Relaxed surfaces of Ru2MnAl3 (P4/mmm)

Miller indices refer to the conventional cell with roughly a = 3.0 Å, c = 8.8 Å. A slab's termination, or an adsorbate's site, needn't be the most stable one. Unless it was free, the lattice is the bulk crystal's, which may come from another functional.

A (001) slab (12 Al, 4 Mn and 8 Ru atoms), relaxed in r2SCAN with the first 12 atoms held:
24
Lattice="4.3244 0 0 0 4.3244 0 0 0 30.3382" pbc="T T F"
Ru 0 0 11.498
Ru 2.162 2.162 11.498
Al 2.162 0 12.772
Al 0 2.162 12.772
Mn 0 0 14.37
Mn 2.162 2.162 14.37
Al 2.162 0 15.968
Al 0 2.162 15.968
Ru 0 0 17.242
Ru 2.162 2.162 17.242
Al 2.162 0 18.749
Al 0 2.162 18.749
Al 2.162 0 7.275
Al 0 2.162 7.275
Ru 0 0 8.461
Ru 2.162 2.162 8.461
Al 2.162 0 10.004
Al 0 2.162 10.004
Ru 0 0 20.258
Ru 2.162 2.162 20.258
Al 2.162 0 21.537
Al 0 2.162 21.537
Mn 0 0 23.197
Mn 2.162 2.162 23.197

A (110) slab (30 Al, 10 Mn and 20 Ru atoms), relaxed in r2SCAN:
60
Lattice="4.3244 0 0 0 17.5162 0 0 0 23.0688" pbc="T T F"
Mn 0 0 7.135
Al 2.162 1.631 7.137
Al 2.162 7.127 7.137
Mn 0 8.758 7.135
Al 2.162 10.389 7.137
Al 2.162 15.885 7.137
Ru 0 2.907 7.254
Al 2.162 4.379 7.27
Ru 0 5.851 7.254
Ru 0 11.665 7.254
Al 2.162 13.137 7.27
Ru 0 14.609 7.254
Mn 2.162 0 9.345
Al 0 1.602 9.344
Al 0 7.156 9.344
Mn 2.162 8.758 9.345
Al 0 10.361 9.344
Al 0 15.914 9.344
Ru 2.162 2.854 9.393
Al 0 4.379 9.398
Ru 2.162 5.904 9.393
Ru 2.162 11.612 9.393
Al 0 13.137 9.398
Ru 2.162 14.662 9.393
Mn 0 0 11.534
Al 2.162 1.594 11.534
Ru 0 2.852 11.534
Al 2.162 4.379 11.534
Ru 0 5.907 11.534
Al 2.162 7.164 11.534
Mn 0 8.758 11.534
Al 2.162 10.352 11.534
Ru 0 11.61 11.534
Al 2.162 13.137 11.534
Ru 0 14.665 11.534
Al 2.162 15.922 11.534
Mn 2.162 0 13.724
Al 0 1.602 13.724
Ru 2.162 2.854 13.676
Al 0 4.379 13.67
Ru 2.162 5.904 13.676
Al 0 7.156 13.724
Mn 2.162 8.758 13.724
Al 0 10.361 13.724
Ru 2.162 11.612 13.676
Al 0 13.137 13.67
Ru 2.162 14.662 13.676
Al 0 15.914 13.724
Ru 0 2.907 15.815
Al 2.162 4.379 15.798
Ru 0 5.851 15.815
Ru 0 11.665 15.815
Al 2.162 13.137 15.798
Ru 0 14.609 15.815
Mn 0 0 15.934
Al 2.162 1.631 15.932
Al 2.162 7.127 15.932
Mn 0 8.758 15.934
Al 2.162 10.389 15.932
Al 2.162 15.885 15.932

A (103) slab (30 Al, 10 Mn and 20 Ru atoms), relaxed in r2SCAN:
60
Lattice="6.1156 0 0 0 12.6829 0 0 0 23.0664" pbc="T T F"
Al 1.529 3.767 6.923
Al 4.587 3.767 6.923
Mn 0 6.058 7.197
Mn 3.058 6.058 7.197
Ru 0 1.844 7.408
Ru 3.058 1.844 7.408
Al 1.529 8.401 7.368
Al 4.587 8.401 7.368
Ru 0 10.369 7.399
Ru 3.058 10.369 7.399
Al 1.529 12.402 7.463
Al 4.587 12.402 7.463
Mn 0 3.859 9.233
Mn 3.058 3.859 9.233
Al 1.529 1.659 9.357
Al 4.587 1.659 9.357
Ru 0 8.079 9.376
Ru 3.058 8.079 9.376
Al 1.529 6.103 9.463
Al 4.587 6.103 9.463
Al 1.529 10.22 9.48
Al 4.587 10.22 9.48
Ru 0 12.358 9.604
Ru 3.058 12.358 9.604
Ru 0 5.822 11.428
Ru 3.058 5.822 11.428
Mn 0 1.624 11.533
Mn 3.058 1.624 11.533
Al 1.529 3.831 11.495
Al 4.587 3.831 11.495
Al 1.529 7.966 11.533
Al 4.587 7.966 11.533
Ru 0 10.11 11.638
Ru 3.058 10.11 11.638
Al 1.529 12.101 11.571
Al 4.587 12.101 11.571
Ru 0 3.574 13.462
Ru 3.058 3.574 13.462
Al 1.529 5.711 13.586
Al 4.587 5.711 13.586
Al 1.529 9.829 13.603
Al 4.587 9.829 13.603
Al 1.529 1.589 13.71
Al 4.587 1.589 13.71
Ru 0 7.853 13.69
Ru 3.058 7.853 13.69
Mn 0 12.073 13.834
Mn 3.058 12.073 13.834
Al 1.529 3.53 15.603
Al 4.587 3.53 15.603
Ru 0 1.404 15.658
Ru 3.058 1.404 15.658
Ru 0 5.563 15.667
Ru 3.058 5.563 15.667
Al 1.529 7.531 15.699
Al 4.587 7.531 15.699
Mn 0 9.874 15.869
Mn 3.058 9.874 15.869
Al 1.529 12.165 16.143
Al 4.587 12.165 16.143

A (001) slab (48 Al, 16 Mn and 32 Ru atoms), relaxed in r2SCAN:
96
Lattice="6.1156 0 0 0 12.2313 0 0 0 31.9362" pbc="T T F"
Mn 0 0.086 7.135
Mn 3.058 0.086 7.135
Mn 0 2.972 7.135
Mn 3.058 2.972 7.135
Al 1.529 1.529 8.843
Al 4.587 1.529 8.843
Al 1.529 4.619 8.758
Al 4.587 4.619 8.758
Al 1.529 10.67 8.758
Al 4.587 10.67 8.758
Al 1.529 7.645 8.899
Al 4.587 7.645 8.899
Ru 0 3.069 10.096
Ru 3.058 3.069 10.096
Ru 0 6.116 10.087
Ru 3.058 6.116 10.087
Ru 0 9.173 10.087
Ru 3.058 9.173 10.087
Ru 0 12.22 10.096
Ru 3.058 12.22 10.096
Al 1.529 1.529 11.599
Al 4.587 1.529 11.599
Al 1.529 4.591 11.59
Al 4.587 4.591 11.59
Al 1.529 7.645 11.616
Al 4.587 7.645 11.616
Al 1.529 10.699 11.59
Al 4.587 10.699 11.59
Ru 0 3.06 13.108
Ru 3.058 3.06 13.108
Ru 0 6.116 13.112
Ru 3.058 6.116 13.112
Ru 0 9.173 13.112
Ru 3.058 9.173 13.112
Ru 0 12.229 13.108
Ru 3.058 12.229 13.108
Al 1.529 1.529 14.376
Al 4.587 1.529 14.376
Al 1.529 4.586 14.38
Al 4.587 4.586 14.38
Al 1.529 7.645 14.387
Al 4.587 7.645 14.387
Al 1.529 10.703 14.38
Al 4.587 10.703 14.38
Mn 0 -0.001 15.966
Mn 3.058 -0.001 15.966
Mn 0 3.059 15.966
Mn 3.058 3.059 15.966
Mn 0 6.115 15.97
Mn 3.058 6.115 15.97
Mn 0 9.174 15.97
Mn 3.058 9.174 15.97
Al 1.529 1.529 17.55
Al 4.587 1.529 17.55
Al 1.529 4.588 17.556
Al 4.587 4.588 17.556
Al 1.529 7.645 17.56
Al 4.587 7.645 17.56
Al 1.529 10.701 17.556
Al 4.587 10.701 17.556
Ru 0 0 18.825
Ru 3.058 0 18.825
Ru 0 3.058 18.825
Ru 3.058 3.058 18.825
Ru 0 6.113 18.828
Ru 3.058 6.113 18.828
Ru 0 9.176 18.828
Ru 3.058 9.176 18.828
Al 1.529 1.529 20.321
Al 4.587 1.529 20.321
Al 1.529 4.583 20.346
Al 4.587 4.583 20.346
Al 1.529 7.645 20.338
Al 4.587 7.645 20.338
Al 1.529 10.706 20.346
Al 4.587 10.706 20.346
Ru 0 0 21.85
Ru 3.058 0 21.85
Ru 0 3.058 21.85
Ru 3.058 3.058 21.85
Ru 0 6.105 21.84
Ru 3.058 6.105 21.84
Ru 0 9.185 21.84
Ru 3.058 9.185 21.84
Al 1.529 1.529 23.037
Al 4.587 1.529 23.037
Al 1.529 7.645 23.093
Al 4.587 7.645 23.093
Al 1.529 4.555 23.178
Al 4.587 4.555 23.178
Al 1.529 10.734 23.178
Al 4.587 10.734 23.178
Mn 0 6.202 24.801
Mn 3.058 6.202 24.801
Mn 0 9.087 24.801
Mn 3.058 9.087 24.801
